Relaxed structures: Fm-3m KI(100) on Ia-3 Sc2O3(100)

4 cells of KI(100) on 1 of Sc2O3(100), with [01-1] along [001]; the film is strained by −0.8% and −0.8% in the plane and +0.4% along its normal. The learned potential PET-MAD placed the film on the substrate, for up to three pairs of terminations. DFT then relaxed up to 6 Å on each side of the interface, with the rest of the substrate held and the rest of the film rigid, and the same atoms of each slab alone.

The interface (24 I, 24 K, 96 O and 64 Sc atoms), relaxed in r2SCAN+rVV10:
208
Lattice="9.8413 0 0 0 9.8413 0 0 0 53.76" pbc="T T F"
O 8.388 6.138 6.618
Sc 4.569 7.184 7.808
Sc 9.37 7.322 7.781
Sc 7.641 4.934 7.996
Sc 2.415 0.118 8.137
O 1.343 8.156 8.33
O 3.66 1.528 8.624
O 6.145 6.564 8.6
O 8.879 3.501 8.686
O 3.496 5.941 8.719
O 6.584 0.968 8.816
O 3.908 8.7 8.833
O 8.446 8.693 8.78
O 6.215 3.91 9.078
O 1.175 1.056 9.235
O 8.749 6.106 9.275
Sc 5.095 0.454 9.829
Sc 7.415 2.397 9.79
Sc 5.031 5.153 10.021
Sc 2.434 7.289 10.01
Sc 2.573 2.319 10.118
Sc 7.355 7.495 10.082
Sc 9.763 9.535 10.07
Sc 9.694 4.529 10.179
O 1.097 6.072 10.932
O 8.801 1.177 10.995
O 3.891 3.724 10.962
O 5.934 8.697 10.962
O 1.532 8.728 11.24
O 3.427 1.044 11.33
O 1.197 3.401 11.29
O 6.449 6.015 11.313
O 6.106 1.559 11.391
O 8.313 3.835 11.376
O 3.746 6.428 11.384
O 8.649 8.365 11.474
Sc 7.33 0.061 12.125
Sc 2.495 4.914 12.111
Sc 4.619 2.433 12.475
Sc 9.478 2.442 12.478
Sc 0.35 7.385 12.475
Sc 5.262 7.389 12.457
Sc 7.369 4.925 12.835
Sc 2.473 9.826 12.812
O 1.17 1.522 13.528
O 6.091 3.399 13.528
O 8.671 6.442 13.528
O 3.75 8.32 13.528
O 8.32 1.066 13.633
O 3.399 3.855 13.633
O 1.522 5.987 13.633
O 6.442 8.775 13.633
O 3.855 1.17 13.984
O 8.775 3.75 13.984
O 5.987 6.091 13.984
O 1.066 8.671 13.984
Sc 0 0.351 14.923
Sc 2.46 2.46 14.923
Sc 7.381 2.46 14.923
Sc 4.921 4.57 14.923
Sc 0 5.272 14.923
Sc 2.46 7.381 14.923
Sc 7.381 7.381 14.923
Sc 4.921 9.49 14.923
O 5.987 1.17 15.861
O 1.066 3.75 15.861
O 3.855 6.091 15.861
O 8.775 8.671 15.861
O 1.522 1.066 16.213
O 6.442 3.855 16.213
O 8.32 5.987 16.213
O 3.399 8.775 16.213
O 8.671 1.522 16.317
O 3.75 3.399 16.317
O 1.17 6.442 16.317
O 6.091 8.32 16.317
Sc 7.381 0 17.032
Sc 2.46 4.921 17.032
Sc 0.351 2.46 17.383
Sc 5.272 2.46 17.383
Sc 4.57 7.381 17.383
Sc 9.49 7.381 17.383
Sc 2.46 0 17.734
Sc 7.381 4.921 17.734
O 3.75 1.522 18.449
O 8.671 3.399 18.449
O 6.091 6.442 18.449
O 1.17 8.32 18.449
O 6.442 1.066 18.553
O 1.522 3.855 18.553
O 3.399 5.987 18.553
O 8.32 8.775 18.553
O 1.066 1.17 18.904
O 5.987 3.75 18.904
O 8.775 6.091 18.904
O 3.855 8.671 18.904
Sc 4.921 0.351 19.843
Sc 2.46 2.46 19.843
Sc 7.381 2.46 19.843
Sc 0 4.57 19.843
Sc 4.921 5.272 19.843
Sc 2.46 7.381 19.843
Sc 7.381 7.381 19.843
Sc 0 9.49 19.843
O 8.775 1.17 20.782
O 3.855 3.75 20.782
O 1.066 6.091 20.782
O 5.987 8.671 20.782
O 3.399 1.066 21.133
O 8.32 3.855 21.133
O 6.442 5.987 21.133
O 1.522 8.775 21.133
O 6.091 1.522 21.238
O 1.17 3.399 21.238
O 3.75 6.442 21.238
O 8.671 8.32 21.238
Sc 7.369 0.022 21.929
Sc 2.477 4.904 21.925
Sc 4.561 2.453 22.304
Sc 9.489 2.465 22.288
Sc 0.361 7.406 22.3
Sc 5.249 7.4 22.3
Sc 7.363 4.948 22.665
Sc 2.482 9.802 22.658
O 1.187 1.498 23.322
O 6.071 3.454 23.304
O 8.294 1.1 23.444
O 1.544 5.984 23.396
O 3.746 8.285 23.375
O 3.38 3.814 23.48
O 8.675 6.462 23.511
O 6.422 8.817 23.451
O 3.89 1.139 23.823
O 8.75 3.773 23.804
O 5.974 6.148 23.847
O 1.044 8.663 23.802
Sc 0.158 5.269 24.598
Sc 9.835 0.352 24.686
Sc 7.337 2.522 24.692
Sc 7.338 7.597 24.687
Sc 2.495 2.35 24.751
Sc 4.853 4.653 24.751
Sc 2.503 7.353 24.855
Sc 4.795 9.426 24.92
O 1.085 3.7 25.538
O 3.639 5.879 25.748
O 8.706 8.816 25.684
O 5.987 1.196 25.825
O 1.406 1.069 26.019
O 6.37 3.899 25.955
O 3.34 8.718 25.987
O 8.565 1.672 26.122
O 1 6.336 26.087
O 6.212 8.379 26.148
O 3.687 3.241 26.277
Sc 7.409 0.021 26.759
Sc 2.181 4.849 26.837
Sc 0.381 2.39 27.001
Sc 5.347 2.679 27.053
K 1.224 8.642 27.514
K 4.734 7.238 27.772
O 1.212 3.702 28.198
I 5.102 0.494 29.148
I 9.103 0.767 29.373
I 5.88 4.432 29.45
K 9.218 4.731 29.755
I 2.235 6.476 29.848
K 2.743 2.911 30.055
K 6.48 0.783 32.701
I 9 3.303 32.96
I 8.756 7.973 33.004
K 6.244 5.603 33.062
K 1.349 0.548 33.175
I 3.829 3.085 33.217
K 1.613 5.828 33.219
I 4.037 8.254 33.201
I 1.462 0.735 36.606
I 6.382 0.735 36.606
K 3.922 3.195 36.606
K 8.842 3.195 36.606
I 1.462 5.655 36.606
I 6.382 5.655 36.606
K 3.922 8.116 36.606
K 8.842 8.116 36.606
K 1.462 0.735 40.126
K 6.382 0.735 40.126
I 3.922 3.195 40.126
I 8.842 3.195 40.126
K 1.462 5.655 40.126
K 6.382 5.655 40.126
I 3.922 8.116 40.126
I 8.842 8.116 40.126
I 1.468 0.744 43.617
I 6.389 0.744 43.617
K 3.93 3.204 43.644
K 8.851 3.204 43.644
I 1.468 5.665 43.617
I 6.389 5.665 43.617
K 3.93 8.124 43.644
K 8.851 8.124 43.644
K 1.467 0.743 47.097
K 6.387 0.743 47.097
K 1.467 5.664 47.097
K 6.387 5.664 47.097
I 3.925 3.205 47.158
I 8.846 3.205 47.158
I 3.925 8.126 47.158
I 8.846 8.126 47.158

The strained slab of Fm-3m KI(100) alone (24 I and 24 K atoms), relaxed in r2SCAN+rVV10:
48
Lattice="9.8413 0 0 0 9.8413 0 0 0 30.72" pbc="T T F"
I 1.444 0.746 6.569
I 6.365 0.746 6.569
K 3.906 3.204 6.631
K 8.827 3.204 6.631
I 1.444 5.667 6.569
I 6.365 5.667 6.569
K 3.906 8.125 6.631
K 8.827 8.125 6.631
K 1.444 0.74 10.082
K 6.364 0.74 10.082
I 3.903 3.202 10.109
I 8.823 3.202 10.109
K 1.444 5.661 10.082
K 6.364 5.661 10.082
I 3.903 8.123 10.109
I 8.823 8.123 10.109
I 1.441 0.735 13.599
I 6.361 0.735 13.599
K 3.901 3.195 13.599
K 8.822 3.195 13.599
I 1.441 5.656 13.599
I 6.361 5.656 13.599
K 3.901 8.116 13.599
K 8.822 8.116 13.599
K 1.441 0.735 17.119
K 6.361 0.735 17.119
I 3.901 3.195 17.119
I 8.822 3.195 17.119
K 1.441 5.656 17.119
K 6.361 5.656 17.119
I 3.901 8.116 17.119
I 8.822 8.116 17.119
I 1.448 0.745 20.61
I 6.368 0.745 20.61
K 3.91 3.204 20.637
K 8.83 3.204 20.637
I 1.448 5.665 20.61
I 6.368 5.665 20.61
K 3.91 8.125 20.637
K 8.83 8.125 20.637
K 1.446 0.743 24.09
K 6.366 0.743 24.09
K 1.446 5.664 24.09
K 6.366 5.664 24.09
I 3.904 3.206 24.151
I 8.825 3.206 24.151
I 3.904 8.126 24.151
I 8.825 8.126 24.151

The interface (24 I, 24 K, 96 O and 64 Sc atoms), relaxed in r2SCAN+rVV10:
208
Lattice="9.8413 0 0 0 9.8413 0 0 0 56" pbc="T T F"
O 6.272 3.726 7.42
O 8.486 6.121 7.419
Sc 7.379 4.925 8.536
Sc 5.436 2.523 8.579
Sc 9.33 7.316 8.583
Sc 2.461 0.001 8.988
O 3.631 1.706 9.268
O 1.294 8.139 9.266
O 6.395 1.089 9.569
O 8.736 3.509 9.574
O 6.023 6.335 9.573
O 8.369 8.752 9.569
O 1.22 0.989 10.074
O 6.046 3.674 10.091
O 8.712 6.167 10.09
O 3.703 8.853 10.076
Sc 7.507 2.391 10.742
Sc 7.256 7.45 10.743
Sc 5.036 0.363 10.846
Sc 9.727 9.479 10.848
Sc 2.496 2.328 10.941
Sc 2.428 7.515 10.942
Sc 9.573 4.614 10.962
Sc 5.191 5.227 10.963
O 8.817 1.152 11.825
O 3.816 3.744 11.767
O 1.106 6.099 11.766
O 5.946 8.691 11.826
O 3.425 1.072 12.148
O 1.144 3.413 12.076
O 3.778 6.429 12.077
O 1.496 8.77 12.148
O 8.262 3.804 12.228
O 6.502 6.04 12.228
O 6.117 1.499 12.276
O 8.647 8.345 12.276
Sc 2.46 4.919 12.894
Sc 7.38 0 12.979
Sc 9.483 2.446 13.31
Sc 4.604 2.463 13.305
Sc 0.318 7.379 13.305
Sc 5.28 7.397 13.309
Sc 2.46 0 13.679
Sc 7.38 4.921 13.711
O 1.17 1.522 14.37
O 6.091 3.399 14.37
O 8.671 6.442 14.37
O 3.75 8.32 14.37
O 8.32 1.066 14.474
O 3.399 3.855 14.474
O 1.522 5.987 14.474
O 6.442 8.775 14.474
O 3.855 1.17 14.825
O 8.775 3.75 14.825
O 5.987 6.091 14.825
O 1.066 8.671 14.825
Sc 0 0.351 15.764
Sc 2.46 2.46 15.764
Sc 7.381 2.46 15.764
Sc 4.921 4.57 15.764
Sc 0 5.272 15.764
Sc 2.46 7.381 15.764
Sc 7.381 7.381 15.764
Sc 4.921 9.49 15.764
O 5.987 1.17 16.703
O 1.066 3.75 16.703
O 3.855 6.091 16.703
O 8.775 8.671 16.703
O 1.522 1.066 17.054
O 6.442 3.855 17.054
O 8.32 5.987 17.054
O 3.399 8.775 17.054
O 8.671 1.522 17.158
O 3.75 3.399 17.158
O 1.17 6.442 17.158
O 6.091 8.32 17.158
Sc 7.381 0 17.873
Sc 2.46 4.921 17.873
Sc 0.351 2.46 18.224
Sc 5.272 2.46 18.224
Sc 4.57 7.381 18.224
Sc 9.49 7.381 18.224
Sc 2.46 0 18.576
Sc 7.381 4.921 18.576
O 3.75 1.522 19.29
O 8.671 3.399 19.29
O 6.091 6.442 19.29
O 1.17 8.32 19.29
O 6.442 1.066 19.395
O 1.522 3.855 19.395
O 3.399 5.987 19.395
O 8.32 8.775 19.395
O 1.066 1.17 19.746
O 5.987 3.75 19.746
O 8.775 6.091 19.746
O 3.855 8.671 19.746
Sc 4.921 0.351 20.685
Sc 2.46 2.46 20.685
Sc 7.381 2.46 20.685
Sc 0 4.57 20.685
Sc 4.921 5.272 20.685
Sc 2.46 7.381 20.685
Sc 7.381 7.381 20.685
Sc 0 9.49 20.685
O 8.775 1.17 21.623
O 3.855 3.75 21.623
O 1.066 6.091 21.623
O 5.987 8.671 21.623
O 3.399 1.066 21.975
O 8.32 3.855 21.975
O 6.442 5.987 21.975
O 1.522 8.775 21.975
O 6.091 1.522 22.079
O 1.17 3.399 22.079
O 3.75 6.442 22.079
O 8.671 8.32 22.079
Sc 2.463 4.921 22.734
Sc 7.377 9.839 22.765
Sc 4.563 2.433 23.148
Sc 9.521 2.455 23.139
Sc 0.357 7.397 23.137
Sc 5.24 7.377 23.164
Sc 2.46 0.003 23.487
Sc 7.369 4.927 23.555
O 1.189 1.506 24.174
O 3.341 3.807 24.23
O 1.58 6.026 24.221
O 3.722 8.331 24.208
O 8.345 1.057 24.293
O 6.419 8.783 24.288
O 6.06 3.411 24.369
O 8.696 6.427 24.35
O 3.891 1.144 24.637
O 1.017 8.69 24.629
O 8.733 3.738 24.66
O 6.02 6.101 24.704
Sc 0.235 5.204 25.443
Sc 7.429 2.315 25.506
Sc 4.663 4.578 25.5
Sc 7.375 7.566 25.52
Sc 0.079 0.354 25.625
Sc 4.829 9.463 25.649
Sc 2.562 2.396 25.689
Sc 2.328 7.463 25.704
O 6.143 1.021 26.373
O 1.091 3.662 26.382
O 3.753 6.124 26.354
O 8.611 8.871 26.449
O 1.023 6.355 26.833
O 1.52 1.062 26.853
O 3.769 3.52 26.908
O 3.464 8.678 26.935
O 8.613 1.716 27.125
O 6.155 8.188 27.067
Sc 7.325 0.056 27.552
Sc 2.309 4.987 27.775
Sc 4.457 7.232 27.841
Sc 0.56 2.4 27.924
O 1.283 3.803 29.035
O 3.326 6.201 29.015
I 6.137 0.836 30.216
I 6.25 6.012 30.575
I 0.923 0.862 30.711
K 3.331 3.901 30.697
K 8.784 3.678 30.862
K 3.321 8.186 30.899
K 8.424 8.407 31.312
I 0.886 6.165 31.617
K 1.064 1.087 34.411
I 3.522 3.551 34.424
K 5.991 5.996 34.371
K 5.944 1.126 34.527
I 8.412 3.509 34.483
I 3.559 8.495 34.489
I 8.372 8.534 34.685
K 1.051 6.016 34.785
I 1.038 1.107 38.066
I 5.959 1.107 38.066
K 3.499 3.567 38.066
K 8.419 3.567 38.066
I 1.038 6.028 38.066
I 5.959 6.028 38.066
K 3.499 8.488 38.066
K 8.419 8.488 38.066
K 1.038 1.107 41.585
K 5.959 1.107 41.585
I 3.499 3.567 41.585
I 8.419 3.567 41.585
K 1.038 6.028 41.585
K 5.959 6.028 41.585
I 3.499 8.488 41.585
I 8.419 8.488 41.585
I 1.045 1.116 45.077
I 5.966 1.116 45.077
K 3.507 3.576 45.104
K 8.428 3.576 45.104
I 1.045 6.037 45.077
I 5.966 6.037 45.077
K 3.507 8.497 45.104
K 8.428 8.497 45.104
K 1.043 1.115 48.556
K 5.964 1.115 48.556
I 3.502 3.577 48.617
I 8.423 3.577 48.617
K 1.043 6.036 48.556
K 5.964 6.036 48.556
I 3.502 8.498 48.617
I 8.423 8.498 48.617
